Relaxed structures from a DFT study of Cl on Se's site in free-standing monolayer 1T-HfSe2

They can include metastable forms and reference structures, such as a clean host or a free molecule. Learned potentials proposed many of the starting structures, and made any amorphous part.

A slab (ClHf36Se71, charge +2, net moment 1 μB), relaxed in r2SCAN+rVV10:
108
Lattice="22.5286 0 0 -11.2643 19.5103 0 0 0 19" pbc="T T F"
Se 1.876 1.084 7.885
Se 5.651 1.092 7.94
Se 16.877 1.092 7.94
Se 20.652 1.085 7.885
Se 0 4.332 7.885
Se 3.811 4.368 7.893
Se 18.716 4.368 7.893
Se -1.895 7.599 7.939
Se 1.894 7.599 7.939
Se -7.508 17.322 7.941
Se 7.508 17.322 7.941
Se 11.264 17.278 7.895
Se 9.393 1.09 7.972
Se 13.135 1.09 7.972
Se 7.522 4.344 7.971
Se 11.264 4.343 7.982
Se 15.006 4.344 7.971
Se 5.645 7.594 7.971
Se 9.392 7.591 7.991
Se 13.136 7.591 7.992
Se 16.883 7.594 7.971
Se -3.763 10.842 7.971
Se 0 10.846 7.957
Se 3.763 10.841 7.972
Se 7.516 10.836 7.983
Se 11.264 10.834 7.992
Se 15.012 10.836 7.983
Se -5.635 14.083 7.973
Se -1.878 14.091 7.97
Se 1.878 14.091 7.97
Se 5.635 14.083 7.973
Se 9.388 14.076 7.973
Se 13.141 14.076 7.972
Se -3.75 17.339 7.959
Se 0 17.343 7.971
Se 3.749 17.339 7.96
Hf 1.98 3.312 9.34
Hf 20.545 3.311 9.341
Hf 11.264 19.396 9.342
Hf 3.757 -0.001 9.457
Hf 18.769 -0.002 9.458
Hf 5.672 3.245 9.52
Hf 16.854 3.246 9.521
Hf 9.397 3.251 9.538
Hf 13.129 3.252 9.538
Hf -3.77 6.542 9.521
Hf 0.001 6.506 9.456
Hf 3.772 6.542 9.521
Hf 7.518 6.508 9.545
Hf 15.012 6.509 9.546
Hf -5.638 9.765 9.537
Hf -1.872 9.762 9.511
Hf 1.872 9.762 9.511
Hf 5.638 9.766 9.538
Hf -7.504 12.999 9.539
Hf -3.751 13.009 9.531
Hf 0 13.01 9.528
Hf 3.751 13.008 9.531
Hf 7.504 12.999 9.539
Hf 11.264 13 9.547
Hf -9.363 16.228 9.521
Hf 9.362 16.228 9.522
Hf -5.623 16.259 9.514
Hf -1.875 16.256 9.529
Hf 1.874 16.256 9.529
Hf 5.622 16.258 9.514
Hf -3.75 19.501 9.514
Hf 0 19.506 9.531
Hf 3.75 19.502 9.514
Hf 11.265 6.507 9.556
Hf 9.389 9.754 9.556
Hf 13.139 9.755 9.556
Cl 0 2.164 10.794
Se 3.7 2.183 11.005
Se 18.828 2.184 11.005
Se -1.864 5.364 11.004
Se 1.863 5.364 11.004
Se -9.428 18.467 11.006
Se 9.427 18.466 11.006
Se 7.498 2.161 11.086
Se 11.264 2.164 11.098
Se 15.03 2.161 11.086
Se 5.619 5.412 11.075
Se 9.383 5.414 11.104
Se 13.144 5.414 11.104
Se 16.908 5.413 11.076
Se 0 8.641 11.053
Se -3.743 8.665 11.086
Se 3.743 8.665 11.085
Se 7.503 8.671 11.105
Se 11.264 8.671 11.115
Se 15.026 8.672 11.104
Se -5.628 11.925 11.098
Se -1.875 11.915 11.084
Se 1.874 11.915 11.084
Se 5.628 11.925 11.099
Se 9.384 11.929 11.106
Se 13.145 11.929 11.105
Se -7.51 15.188 11.087
Se -3.76 15.18 11.085
Se 0 15.174 11.09
Se 3.759 15.18 11.085
Se 7.509 15.188 11.087
Se 11.264 15.19 11.078
Se -5.658 18.441 11.055
Se -1.885 18.428 11.085
Se 1.884 18.428 11.085
Se 5.657 18.442 11.055

A slab (ClHf36Se71, charge +1), relaxed in r2SCAN+rVV10:
108
Lattice="22.5286 0 0 -11.2643 19.5103 0 0 0 19" pbc="T T F"
Se 1.874 1.085 7.879
Se 5.649 1.096 7.935
Se 16.878 1.096 7.934
Se 20.653 1.085 7.878
Se 0 4.331 7.88
Se 3.812 4.369 7.89
Se 18.714 4.369 7.888
Se -1.898 7.597 7.934
Se 1.896 7.597 7.934
Se -0.001 10.843 7.949
Se -7.511 17.321 7.936
Se -3.752 17.34 7.95
Se 3.751 17.34 7.949
Se 7.511 17.32 7.934
Se 11.264 17.275 7.891
Se 9.392 1.094 7.967
Se 13.135 1.094 7.967
Se 7.522 4.347 7.974
Se 11.264 4.347 7.986
Se 15.006 4.347 7.974
Se 5.647 7.592 7.973
Se 9.392 7.59 8
Se 13.135 7.59 8.001
Se 16.879 7.592 7.974
Se -3.767 10.839 7.967
Se 3.766 10.838 7.967
Se 7.519 10.833 7.985
Se 11.264 10.832 8
Se 15.008 10.833 7.986
Se -5.639 14.081 7.968
Se -1.88 14.09 7.961
Se 1.878 14.09 7.96
Se 5.638 14.081 7.966
Se 9.39 14.074 7.973
Se 13.138 14.074 7.974
Se 0 17.344 7.961
Hf 1.982 3.314 9.333
Hf 20.541 3.313 9.331
Hf 11.264 19.393 9.334
Hf 3.758 -0.002 9.449
Hf 18.768 -0.002 9.447
Hf 0.001 6.507 9.447
Hf 5.674 3.244 9.52
Hf 16.849 3.246 9.519
Hf 9.397 3.252 9.537
Hf 13.128 3.252 9.537
Hf -3.771 6.544 9.52
Hf 3.773 6.544 9.521
Hf -5.639 9.766 9.536
Hf -1.872 9.763 9.503
Hf 1.871 9.763 9.502
Hf 5.638 9.767 9.536
Hf -7.504 12.998 9.537
Hf -3.752 13.009 9.52
Hf -0.001 13.01 9.517
Hf 3.75 13.008 9.52
Hf 7.504 12.998 9.536
Hf -9.362 16.227 9.52
Hf 9.36 16.227 9.519
Hf -5.623 16.259 9.504
Hf -1.874 16.255 9.517
Hf 1.873 16.255 9.516
Hf 5.621 16.258 9.502
Hf -3.75 19.499 9.504
Hf 0 19.505 9.52
Hf 3.749 19.5 9.502
Hf 7.519 6.509 9.552
Hf 11.264 6.508 9.564
Hf 15.01 6.51 9.553
Hf 9.39 9.754 9.563
Hf 13.137 9.755 9.564
Hf 11.263 12.999 9.552
Cl -0.001 2.164 10.788
Se 3.697 2.181 10.999
Se 18.832 2.181 10.997
Se -1.861 5.362 10.996
Se 1.858 5.362 10.998
Se 0 8.641 11.043
Se -5.658 18.441 11.044
Se 5.657 18.441 11.043
Se -9.428 18.47 10.999
Se 9.426 18.469 10.998
Se 7.497 2.157 11.081
Se 11.264 2.159 11.093
Se 15.031 2.157 11.081
Se 5.615 5.41 11.075
Se 9.381 5.41 11.107
Se 13.145 5.41 11.107
Se 16.912 5.409 11.074
Se -3.74 8.665 11.081
Se 3.739 8.666 11.08
Se 7.499 8.672 11.107
Se 11.263 8.671 11.122
Se 15.029 8.672 11.107
Se -5.626 11.926 11.093
Se -1.874 11.916 11.072
Se 1.873 11.916 11.072
Se 5.625 11.927 11.092
Se 9.381 11.931 11.107
Se 13.147 11.931 11.107
Se -7.508 15.19 11.081
Se -3.759 15.181 11.072
Se 0 15.174 11.075
Se 3.759 15.181 11.072
Se 7.506 15.19 11.08
Se 11.264 15.193 11.075
Se -1.885 18.426 11.072
Se 1.885 18.426 11.072

A slab (ClHf36Se71, net moment 1 μB), relaxed in r2SCAN+rVV10:
108
Lattice="22.5286 0 0 -11.2643 19.5103 0 0 0 19" pbc="T T F"
Se 1.877 1.087 7.88
Se 5.651 1.095 7.935
Se 16.878 1.095 7.934
Se 20.652 1.088 7.881
Se 0 4.334 7.891
Se 3.81 4.369 7.887
Se 18.719 4.369 7.887
Se -1.895 7.597 7.943
Se 1.895 7.597 7.942
Se -7.508 17.322 7.933
Se -3.75 17.34 7.945
Se 3.751 17.34 7.944
Se 7.51 17.323 7.93
Se 11.265 17.279 7.874
Se 9.393 1.092 7.967
Se 13.136 1.092 7.966
Se 7.522 4.347 7.975
Se 11.265 4.345 7.977
Se 15.008 4.347 7.973
Se 5.647 7.591 7.976
Se 9.392 7.59 7.998
Se 13.137 7.589 7.998
Se 16.882 7.591 7.975
Se -3.764 10.838 7.971
Se 0 10.842 7.952
Se 3.764 10.839 7.972
Se 7.517 10.833 7.976
Se 11.264 10.832 7.996
Se 15.011 10.833 7.976
Se -5.636 14.081 7.967
Se -1.878 14.089 7.965
Se 1.879 14.089 7.965
Se 5.636 14.081 7.965
Se 9.39 14.073 7.967
Se 13.139 14.074 7.968
Se 0.001 17.343 7.963
Hf 1.986 3.314 9.343
Hf 20.542 3.314 9.342
Hf 11.267 19.388 9.33
Hf 3.759 -0.001 9.449
Hf 18.773 -0.001 9.448
Hf 5.675 3.245 9.522
Hf 16.852 3.244 9.52
Hf 9.399 3.253 9.536
Hf 13.13 3.252 9.534
Hf -3.773 6.543 9.527
Hf -0.001 6.505 9.459
Hf 3.771 6.542 9.525
Hf -5.639 9.765 9.536
Hf -1.872 9.761 9.512
Hf 1.873 9.76 9.511
Hf 5.639 9.765 9.537
Hf -7.504 12.998 9.533
Hf -3.751 13.008 9.522
Hf 0.001 13.009 9.523
Hf 3.752 13.008 9.523
Hf 7.504 12.997 9.532
Hf 11.264 12.998 9.545
Hf -9.362 16.226 9.513
Hf 9.361 16.226 9.511
Hf -5.624 16.259 9.503
Hf -1.875 16.257 9.519
Hf 1.874 16.257 9.519
Hf 5.624 16.259 9.502
Hf -3.749 19.502 9.505
Hf 0.001 19.507 9.52
Hf 3.752 19.502 9.503
Hf 7.517 6.508 9.552
Hf 11.264 6.508 9.561
Hf 15.011 6.508 9.552
Hf 9.391 9.753 9.56
Hf 13.138 9.753 9.559
Cl 0.002 2.162 10.795
Se 3.701 2.179 11.003
Se 18.828 2.179 11.001
Se -1.861 5.364 11.007
Se 1.862 5.364 11.006
Se -5.659 18.441 11.044
Se 5.659 18.441 11.042
Se -9.426 18.467 10.996
Se 9.426 18.467 10.994
Se 7.497 2.158 11.09
Se 11.265 2.159 11.091
Se 15.031 2.158 11.088
Se 5.62 5.411 11.078
Se 9.383 5.41 11.106
Se 13.146 5.41 11.106
Se 16.909 5.41 11.077
Se 0 8.641 11.053
Se -3.742 8.665 11.093
Se 3.742 8.664 11.093
Se 7.501 8.672 11.106
Se 11.264 8.671 11.126
Se 15.028 8.672 11.105
Se -5.626 11.927 11.091
Se -1.875 11.918 11.077
Se 1.876 11.917 11.078
Se 5.626 11.927 11.091
Se 9.382 11.932 11.102
Se 13.146 11.931 11.102
Se -7.509 15.191 11.085
Se -3.759 15.181 11.073
Se 0.001 15.176 11.085
Se 3.761 15.181 11.072
Se 7.51 15.191 11.083
Se 11.264 15.19 11.068
Se -1.884 18.427 11.073
Se 1.884 18.427 11.072

A slab (ClHf36Se71, charge +1), relaxed in HSE06:
108
Lattice="22.623 0 0 -11.3115 19.5921 0 0 0 19" pbc="T T F"
Se 1.882 1.09 7.884
Se 5.672 1.099 7.936
Se 16.95 1.1 7.936
Se 20.741 1.09 7.884
Se 0 4.348 7.885
Se 3.828 4.386 7.89
Se 18.794 4.387 7.889
Se -1.904 7.627 7.936
Se 1.904 7.628 7.936
Se 0 10.888 7.95
Se -7.543 17.395 7.937
Se -3.767 17.413 7.95
Se 3.767 17.412 7.949
Se 7.542 17.395 7.936
Se 11.311 17.35 7.891
Se 9.431 1.097 7.965
Se 13.191 1.097 7.965
Se 7.551 4.363 7.971
Se 11.311 4.363 7.98
Se 15.071 4.364 7.97
Se 5.67 7.623 7.971
Se 9.431 7.622 7.993
Se 13.192 7.621 7.993
Se 16.953 7.623 7.971
Se -3.781 10.883 7.966
Se 3.78 10.883 7.966
Se 7.549 10.879 7.98
Se 11.311 10.879 7.993
Se 15.074 10.879 7.98
Se -5.661 14.141 7.966
Se -1.886 14.149 7.96
Se 1.886 14.149 7.96
Se 5.661 14.141 7.965
Se 9.429 14.136 7.971
Se 13.193 14.136 7.971
Se 0 17.415 7.96
Hf 1.994 3.329 9.337
Hf 20.626 3.328 9.336
Hf 11.312 19.47 9.339
Hf 18.848 -0.002 9.453
Hf 5.7 3.258 9.521
Hf 9.438 3.265 9.533
Hf 13.183 3.264 9.533
Hf 16.92 3.259 9.52
Hf 0.001 6.535 9.452
Hf 7.55 6.535 9.549
Hf 15.073 6.536 9.55
Hf -3.788 6.572 9.52
Hf 3.789 6.572 9.521
Hf -5.662 9.807 9.534
Hf -1.879 9.804 9.504
Hf 1.879 9.804 9.505
Hf 5.662 9.807 9.534
Hf -7.535 13.051 9.534
Hf -3.767 13.063 9.519
Hf 0 13.064 9.518
Hf 3.766 13.063 9.519
Hf 7.535 13.051 9.533
Hf 11.311 13.052 9.549
Hf -9.4 16.292 9.52
Hf -5.646 16.327 9.505
Hf -1.882 16.324 9.518
Hf 1.881 16.324 9.517
Hf 5.645 16.327 9.504
Hf 9.399 16.293 9.52
Hf -7.537 19.59 9.454
Hf -3.766 19.581 9.504
Hf 0 19.586 9.518
Hf 3.766 19.582 9.504
Hf 11.312 6.535 9.557
Hf 9.43 9.794 9.556
Hf 13.193 9.795 9.556
Cl -0.001 2.177 10.794
Se 3.714 2.192 11.003
Se 18.908 2.192 11.002
Se -1.87 5.385 11.001
Se 1.87 5.386 11.002
Se 0 8.678 11.047
Se -9.467 18.545 11.003
Se -5.681 18.518 11.047
Se 5.68 18.518 11.047
Se 9.466 18.545 11.003
Se 7.53 2.167 11.082
Se 11.311 2.169 11.091
Se 15.093 2.167 11.082
Se 5.642 5.434 11.075
Se 9.423 5.433 11.103
Se 13.199 5.433 11.103
Se 16.981 5.433 11.075
Se -3.757 8.702 11.082
Se 3.757 8.702 11.082
Se 7.533 8.709 11.103
Se 11.311 8.707 11.116
Se 15.09 8.709 11.103
Se -5.65 11.976 11.091
Se -1.883 11.966 11.074
Se 1.882 11.966 11.073
Se 5.649 11.976 11.091
Se 9.42 11.98 11.103
Se 13.202 11.979 11.103
Se -3.775 15.243 11.074
Se 0 15.238 11.077
Se 3.774 15.243 11.073
Se -7.539 15.252 11.082
Se 7.538 15.253 11.082
Se 11.311 15.255 11.075
Se -1.892 18.504 11.073
Se 1.892 18.504 11.073

A slab (ClHf36Se71, net moment 1 μB), relaxed in HSE06:
108
Lattice="22.623 0 0 -11.3115 19.5921 0 0 0 19" pbc="T T F"
Se 1.884 1.089 7.894
Se 5.673 1.098 7.94
Se 16.951 1.098 7.937
Se 20.741 1.089 7.893
Se 0.001 4.35 7.893
Se 3.827 4.385 7.885
Se 18.797 4.386 7.882
Se -1.902 7.628 7.937
Se 1.903 7.628 7.937
Se 0.001 10.888 7.946
Se -7.54 17.396 7.94
Se -3.767 17.413 7.948
Se 3.768 17.413 7.947
Se 7.542 17.396 7.938
Se 11.312 17.354 7.887
Se 9.431 1.095 7.967
Se 13.192 1.095 7.966
Se 7.552 4.364 7.969
Se 11.312 4.362 7.969
Se 15.071 4.364 7.968
Se 5.67 7.623 7.969
Se 9.431 7.621 7.988
Se 13.193 7.621 7.988
Se 16.954 7.623 7.968
Se -3.779 10.885 7.966
Se 3.78 10.885 7.966
Se 7.549 10.88 7.97
Se 11.312 10.88 7.988
Se 15.075 10.881 7.97
Se -5.659 14.142 7.967
Se -1.886 14.149 7.963
Se 1.887 14.149 7.962
Se 5.66 14.142 7.966
Se 9.43 14.135 7.969
Se 13.194 14.136 7.97
Se 0 17.416 7.963
Hf 1.997 3.33 9.347
Hf 20.624 3.33 9.345
Hf 11.313 19.467 9.351
Hf 5.701 3.259 9.521
Hf 9.439 3.266 9.531
Hf 13.184 3.266 9.531
Hf 16.921 3.26 9.518
Hf 0.001 6.534 9.456
Hf 7.55 6.535 9.544
Hf 15.073 6.536 9.544
Hf -3.789 6.572 9.52
Hf 3.79 6.571 9.52
Hf -5.663 9.807 9.531
Hf -1.88 9.802 9.506
Hf 1.881 9.802 9.506
Hf 5.664 9.806 9.531
Hf -7.535 13.051 9.532
Hf -3.767 13.063 9.52
Hf 0.001 13.063 9.52
Hf 3.768 13.063 9.52
Hf 7.537 13.05 9.532
Hf 11.312 13.052 9.545
Hf -9.4 16.291 9.521
Hf -5.647 16.327 9.508
Hf -1.882 16.325 9.52
Hf 1.883 16.325 9.52
Hf 5.648 16.326 9.507
Hf 9.4 16.292 9.52
Hf -7.536 19.59 9.46
Hf -3.765 19.584 9.508
Hf 0.001 19.588 9.52
Hf 3.767 19.584 9.506
Hf 7.539 19.59 9.457
Hf 11.312 6.536 9.55
Hf 9.431 9.793 9.551
Hf 13.193 9.794 9.551
Cl 0.001 2.176 10.802
Se 3.719 2.191 11.008
Se 18.905 2.191 11.006
Se -1.871 5.389 11.005
Se 1.872 5.389 11.007
Se 0.001 8.678 11.049
Se -9.464 18.541 11.009
Se 5.681 18.518 11.05
Se 9.464 18.541 11.008
Se 7.531 2.169 11.09
Se 11.312 2.17 11.089
Se 15.093 2.169 11.088
Se 5.646 5.436 11.074
Se 9.424 5.435 11.099
Se 13.2 5.435 11.099
Se 16.978 5.435 11.073
Se -3.758 8.702 11.089
Se 3.759 8.702 11.089
Se 7.534 8.709 11.099
Se 11.312 8.707 11.118
Se 15.09 8.708 11.099
Se -5.649 11.976 11.09
Se -1.883 11.966 11.075
Se 1.884 11.966 11.075
Se 5.65 11.976 11.09
Se 9.422 11.979 11.099
Se 13.202 11.979 11.1
Se -3.774 15.242 11.076
Se 0.001 15.238 11.084
Se 3.775 15.243 11.075
Se -7.54 15.251 11.09
Se 7.541 15.251 11.089
Se 11.312 15.251 11.075
Se -5.68 18.517 11.052
Se -1.89 18.505 11.076
Se 1.892 18.505 11.075

A slab (ClHf36Se71, charge -1), relaxed in r2SCAN+rVV10:
108
Lattice="22.5286 0 0 -11.2643 19.5103 0 0 0 19" pbc="T T F"
Se 1.878 1.084 7.903
Se 5.648 1.091 7.946
Se 16.883 1.091 7.947
Se 20.654 1.084 7.904
Se 0.002 4.333 7.903
Se 3.807 4.364 7.884
Se 18.724 4.364 7.885
Se -1.89 7.596 7.944
Se 1.893 7.596 7.943
Se 0.002 10.842 7.947
Se -7.507 17.326 7.946
Se -3.75 17.341 7.949
Se 7.51 17.326 7.947
Se 11.265 17.283 7.886
Se 9.394 1.088 7.972
Se 13.139 1.088 7.973
Se 7.521 4.344 7.971
Se 11.266 4.34 7.964
Se 15.011 4.343 7.972
Se 5.647 7.59 7.969
Se 9.391 7.588 7.983
Se 13.141 7.588 7.983
Se 16.886 7.59 7.969
Se -3.76 10.84 7.969
Se 3.763 10.841 7.97
Se 7.516 10.836 7.962
Se 11.266 10.837 7.983
Se 15.016 10.836 7.961
Se -5.632 14.085 7.969
Se -1.876 14.091 7.968
Se 1.88 14.091 7.969
Se 5.636 14.085 7.971
Se 9.392 14.078 7.971
Se 13.14 14.078 7.97
Se 0.002 17.344 7.97
Se 3.754 17.341 7.95
Hf 1.988 3.315 9.358
Hf 20.543 3.315 9.358
Hf 11.266 19.383 9.359
Hf 3.757 -0.001 9.469
Hf 18.774 -0.001 9.47
Hf 5.676 3.246 9.524
Hf 16.856 3.246 9.525
Hf 9.4 3.253 9.533
Hf 13.132 3.252 9.534
Hf -3.77 6.542 9.523
Hf 0.002 6.505 9.467
Hf 3.774 6.542 9.523
Hf 7.519 6.507 9.541
Hf 11.266 6.508 9.545
Hf 15.013 6.507 9.542
Hf -5.637 9.764 9.531
Hf -1.872 9.76 9.511
Hf 1.875 9.76 9.512
Hf 5.641 9.764 9.531
Hf 9.393 9.752 9.544
Hf 13.14 9.752 9.543
Hf -7.503 12.996 9.531
Hf -3.75 13.008 9.523
Hf 0.002 13.008 9.525
Hf 3.753 13.008 9.525
Hf 7.506 12.996 9.532
Hf 11.266 12.997 9.541
Hf -9.36 16.224 9.524
Hf 9.363 16.224 9.525
Hf -5.624 16.259 9.513
Hf -1.874 16.257 9.526
Hf 1.877 16.257 9.527
Hf 5.627 16.259 9.515
Hf -3.75 19.504 9.514
Hf 0.002 19.507 9.527
Hf 3.754 19.503 9.516
Cl 0.002 2.169 10.817
Se 3.706 2.182 11.016
Se 18.826 2.181 11.017
Se -1.862 5.369 11.015
Se 1.866 5.369 11.015
Se -9.423 18.462 11.017
Se 9.426 18.463 11.017
Se 7.5 2.162 11.1
Se 11.266 2.161 11.092
Se 15.031 2.162 11.101
Se 5.626 5.415 11.076
Se 9.386 5.415 11.096
Se 13.145 5.415 11.097
Se 16.906 5.415 11.076
Se 0.001 8.643 11.056
Se -3.743 8.665 11.097
Se 3.746 8.664 11.097
Se 7.506 8.672 11.095
Se 11.266 8.671 11.116
Se 15.026 8.672 11.095
Se -5.625 11.926 11.089
Se -1.875 11.917 11.079
Se 1.878 11.916 11.079
Se 5.628 11.925 11.09
Se 9.385 11.926 11.096
Se 13.147 11.926 11.095
Se -7.508 15.185 11.098
Se -3.758 15.177 11.08
Se 0.001 15.174 11.095
Se 3.761 15.177 11.081
Se 7.512 15.185 11.1
Se 11.266 15.182 11.076
Se -5.655 18.439 11.058
Se -1.882 18.428 11.082
Se 1.884 18.427 11.082
Se 5.658 18.44 11.06

A slab (ClHf36Se71, charge -2, net moment 1 μB), relaxed in r2SCAN+rVV10:
108
Lattice="22.5286 0 0 -11.2643 19.5103 0 0 0 19" pbc="T T F"
Se 1.875 1.085 7.893
Se 5.646 1.091 7.936
Se 16.883 1.092 7.941
Se 20.655 1.084 7.892
Se 0.001 4.331 7.892
Se 3.806 4.365 7.885
Se 18.723 4.364 7.888
Se -1.893 7.596 7.938
Se 1.893 7.595 7.935
Se -7.51 17.325 7.939
Se 7.512 17.326 7.941
Se 11.263 17.285 7.89
Se 9.392 1.09 7.966
Se 13.139 1.089 7.965
Se 7.52 4.345 7.963
Se 11.265 4.343 7.968
Se 15.011 4.344 7.966
Se 5.646 7.591 7.966
Se 9.392 7.59 7.981
Se 13.14 7.59 7.984
Se 16.885 7.591 7.964
Se -3.762 10.84 7.965
Se 0 10.843 7.95
Se 3.763 10.84 7.965
Se 7.516 10.837 7.97
Se 11.265 10.837 7.984
Se 15.013 10.837 7.97
Se -5.636 14.085 7.967
Se -1.878 14.09 7.962
Se 1.879 14.091 7.966
Se 5.637 14.085 7.967
Se 9.391 14.079 7.97
Se 13.139 14.08 7.966
Se -3.752 17.34 7.951
Se 0.002 17.343 7.964
Se 3.754 17.341 7.953
Hf 1.987 3.313 9.355
Hf 20.547 3.313 9.355
Hf 11.268 19.39 9.359
Hf 3.756 -0.001 9.464
Hf 18.776 0.001 9.467
Hf 5.673 3.246 9.519
Hf 16.858 3.247 9.521
Hf 9.398 3.252 9.53
Hf 13.132 3.252 9.532
Hf -3.771 6.539 9.52
Hf 0 6.503 9.462
Hf 3.772 6.54 9.52
Hf 7.517 6.507 9.541
Hf 11.266 6.508 9.546
Hf 15.013 6.507 9.542
Hf -5.637 9.765 9.533
Hf -1.873 9.759 9.511
Hf 1.874 9.759 9.509
Hf 5.639 9.764 9.532
Hf 9.392 9.754 9.548
Hf 13.141 9.755 9.548
Hf -7.504 12.999 9.535
Hf -3.752 13.009 9.525
Hf 0.001 13.008 9.525
Hf 3.753 13.009 9.526
Hf 7.506 12.999 9.535
Hf 11.266 13 9.545
Hf -9.364 16.227 9.523
Hf 9.366 16.228 9.525
Hf -5.628 16.26 9.513
Hf -1.876 16.258 9.525
Hf 1.876 16.258 9.527
Hf 5.629 16.261 9.515
Hf -3.753 19.504 9.51
Hf 0.001 19.508 9.524
Hf 3.755 19.505 9.513
Cl 0.002 2.168 10.813
Se 3.705 2.183 11.017
Se 18.828 2.183 11.019
Se -1.861 5.367 11.017
Se 1.865 5.368 11.013
Se -9.423 18.466 11.022
Se 9.427 18.466 11.019
Se 7.5 2.161 11.092
Se 11.265 2.162 11.095
Se 15.032 2.162 11.093
Se 5.624 5.414 11.079
Se 9.386 5.413 11.099
Se 13.145 5.413 11.102
Se 16.908 5.414 11.08
Se 0.001 8.642 11.057
Se -3.742 8.665 11.092
Se 3.745 8.664 11.091
Se 7.504 8.672 11.101
Se 11.266 8.671 11.115
Se 15.027 8.672 11.102
Se -5.625 11.926 11.097
Se -1.874 11.916 11.081
Se 1.877 11.916 11.083
Se 5.628 11.925 11.094
Se 9.384 11.928 11.105
Se 13.148 11.928 11.102
Se -7.508 15.188 11.094
Se -3.758 15.18 11.083
Se 0.001 15.175 11.089
Se 3.761 15.179 11.084
Se 7.512 15.187 11.096
Se 11.266 15.187 11.085
Se -5.655 18.44 11.058
Se -1.883 18.428 11.084
Se 1.885 18.428 11.082
Se 5.658 18.441 11.062

A slab (ClHf36Se71, charge +1), relaxed in rev-vdW-DF2:
108
Lattice="22.4991 0 0 -11.2495 19.4848 0 0 0 19" pbc="T T F"
Se 1.873 1.084 7.855
Se 5.644 1.097 7.912
Se 9.38 1.095 7.944
Se 13.118 1.096 7.943
Se 16.854 1.098 7.911
Se 20.625 1.084 7.853
Se 0.001 4.328 7.855
Se 3.815 4.367 7.87
Se 18.684 4.368 7.868
Se -1.899 7.586 7.911
Se 1.897 7.586 7.911
Se -3.765 10.822 7.944
Se -0.001 10.828 7.921
Se 3.764 10.822 7.943
Se -5.634 14.06 7.944
Se -1.877 14.071 7.932
Se 1.876 14.071 7.932
Se 5.634 14.06 7.943
Se 11.25 17.243 7.867
Se -7.503 17.295 7.912
Se -3.747 17.317 7.922
Se 0 17.321 7.932
Se 3.747 17.318 7.921
Se 7.503 17.295 7.91
Se 7.513 4.343 7.958
Se 11.25 4.344 7.968
Se 14.986 4.344 7.957
Se 5.643 7.581 7.957
Se 9.381 7.581 7.988
Se 13.117 7.581 7.989
Se 16.855 7.581 7.958
Se 7.512 10.817 7.968
Se 11.249 10.817 7.989
Se 14.987 10.817 7.969
Se 9.38 14.053 7.957
Se 13.119 14.054 7.958
Hf 1.985 3.312 9.324
Hf 20.51 3.311 9.322
Hf 11.249 19.355 9.319
Hf 3.75 -0.001 9.44
Hf 18.748 -0.001 9.438
Hf 0.001 6.496 9.439
Hf 5.67 3.239 9.522
Hf 9.387 3.246 9.535
Hf 13.109 3.246 9.535
Hf 16.825 3.241 9.521
Hf -3.766 6.539 9.521
Hf 3.768 6.539 9.522
Hf -1.868 9.75 9.494
Hf 1.867 9.75 9.494
Hf -5.631 9.754 9.535
Hf 5.631 9.755 9.535
Hf -7.493 12.978 9.536
Hf -3.745 12.992 9.51
Hf 0 12.993 9.507
Hf 3.744 12.992 9.509
Hf 7.493 12.979 9.535
Hf -9.346 16.2 9.522
Hf -5.614 16.24 9.495
Hf -1.872 16.234 9.507
Hf 1.871 16.235 9.507
Hf 5.614 16.239 9.493
Hf 9.344 16.201 9.521
Hf -3.747 19.473 9.495
Hf 0 19.478 9.509
Hf 3.747 19.473 9.493
Hf 7.509 6.499 9.559
Hf 11.25 6.499 9.57
Hf 14.991 6.5 9.56
Hf 9.379 9.74 9.57
Hf 13.12 9.74 9.57
Hf 11.249 12.98 9.559
Cl 0 2.167 10.789
Se 3.691 2.177 11.011
Se 18.809 2.177 11.01
Se -1.857 5.354 11.01
Se 1.855 5.355 11.011
Se -9.417 18.449 11.01
Se 9.415 18.448 11.009
Se 7.488 2.15 11.097
Se 15.012 2.15 11.096
Se 11.25 2.152 11.107
Se 5.607 5.403 11.094
Se 9.37 5.399 11.128
Se 13.128 5.399 11.128
Se 16.891 5.402 11.094
Se 0 8.63 11.053
Se -3.731 8.656 11.097
Se 3.731 8.656 11.096
Se 7.487 8.662 11.128
Se 11.249 8.659 11.147
Se 15.012 8.662 11.129
Se -5.614 11.913 11.108
Se -1.871 11.901 11.08
Se 1.871 11.901 11.08
Se 5.614 11.913 11.107
Se 9.366 11.917 11.128
Se 13.133 11.916 11.129
Se -7.494 15.173 11.097
Se -3.752 15.161 11.08
Se 0 15.154 11.083
Se 3.753 15.161 11.079
Se 7.493 15.172 11.096
Se 11.249 15.174 11.094
Se -5.65 18.416 11.053
Se -1.882 18.401 11.08
Se 1.882 18.401 11.079
Se 5.65 18.416 11.052
